Relaxed crystal structures

Sr2Pd2Pt (Immm), relaxed in r2SCAN:
{"group": "Immm", "cell": {"a": 4.638, "b": 5.543, "c": 8.992}, "sites": [["Sr", "4i", 0, 0, 0.3022], ["Pd", "4g", 0, 0.2538, 0], ["Pt", "2b", 0, 0.5, 0.5]]}

Na2LiPd2 (I4/mmm), relaxed in r2SCAN:
{"group": "I4/mmm", "cell": {"a": 3.053, "c": 20.216}, "sites": [["Li", "2a", 0, 0, 0], ["Pd", "4e", 0, 0, 0.4294], ["Na", "4e", 0, 0, 0.1666]]}

Na2CaPd2 (I4/mmm), relaxed in r2SCAN:
{"group": "I4/mmm", "cell": {"a": 3.417, "c": 19.797}, "sites": [["Ca", "2a", 0, 0, 0], ["Pd", "4e", 0, 0, 0.4146], ["Na", "4e", 0, 0, 0.1737]]}

Na2CaPd2 (Immm), relaxed in r2SCAN:
{"group": "Immm", "cell": {"a": 3.3, "b": 3.62, "c": 19.238}, "sites": [["Ca", "2a", 0, 0, 0], ["Pd", "4i", 0, 0, 0.4147], ["Na", "4i", 0, 0, 0.1749]]}

Li2Pd2Zn (I4/mmm), relaxed in r2SCAN:
{"group": "I4/mmm", "cell": {"a": 2.98, "c": 16.02}, "sites": [["Zn", "2a", 0, 0, 0], ["Pd", "4e", 0, 0, 0.404], ["Li", "4e", 0, 0, 0.1901]]}

Li2Pd2Be (I4/mmm), relaxed in r2SCAN:
{"group": "I4/mmm", "cell": {"a": 2.827, "c": 16.788}, "sites": [["Be", "2a", 0, 0, 0], ["Pd", "4e", 0, 0, 0.4177], ["Li", "4e", 0, 0, 0.1816]]}

Li2Pd2Cu (I4/mmm), relaxed in r2SCAN:
{"group": "I4/mmm", "cell": {"a": 3.039, "c": 14.571}, "sites": [["Cu", "2a", 0, 0, 0], ["Pd", "4e", 0, 0, 0.4002], ["Li", "4e", 0, 0, 0.1933]]}

Li2Pd2Al (I4/mmm), relaxed in PBEsol:
{"group": "I4/mmm", "cell": {"a": 2.958, "c": 16.128}, "sites": [["Al", "2a", 0, 0, 0], ["Pd", "4e", 0, 0, 0.4065], ["Li", "4e", 0, 0, 0.1919]]}

Li2Pd3Be2 (I4/mmm), relaxed in r2SCAN:
{"group": "I4/mmm", "cell": {"a": 2.808, "c": 22.461}, "sites": [["Pd", "2a", 0, 0, 0], ["Be", "4e", 0, 0, 0.4343], ["Pd", "4e", 0, 0, 0.1246], ["Li", "4e", 0, 0, 0.3001]]}

Li2Pd2Be (R-3m), relaxed in r2SCAN:
{"group": "R-3m", "cell": {"a": 3.989, "c": 13.409}, "sites": [["Be", "3a", 0, 0, 0], ["Li", "6c", 0, 0, 0.1934], ["Pd", "6c", 0, 0, 0.3919]]}

Li2Pd2Be (Immm), relaxed in r2SCAN:
{"group": "Immm", "cell": {"a": 2.939, "b": 5.812, "c": 8.326}, "sites": [["Li", "4i", 0, 0, 0.2728], ["Pd", "4g", 0, 0.272, 0], ["Be", "2b", 0, 0.5, 0.5]]}

Li2Pd2Be (Pm), relaxed in r2SCAN:
{"group": "Pm", "cell": {"a": 6.489, "b": 2.821, "c": 6.976, "beta": 95.45}, "sites": [["Li", "1a", 0, 0, 0], ["Li", "1a", 0.2286, 0, 0.6073], ["Li", "1a", 0.597, 0, 0.7707], ["Li", "1b", 0.6797, 0.5, 0.1275], ["Pd", "1b", 0.0714, 0.5, 0.3108], ["Pd", "1b", 0.3116, 0.5, 0.9493], ["Pd", "1b", 0.5272, 0.5, 0.4417], ["Pd", "1b", 0.9155, 0.5, 0.6945], ["Be", "1a", 0.3422, 0, 0.2155], ["Be", "1a", 0.8231, 0, 0.4405]]}
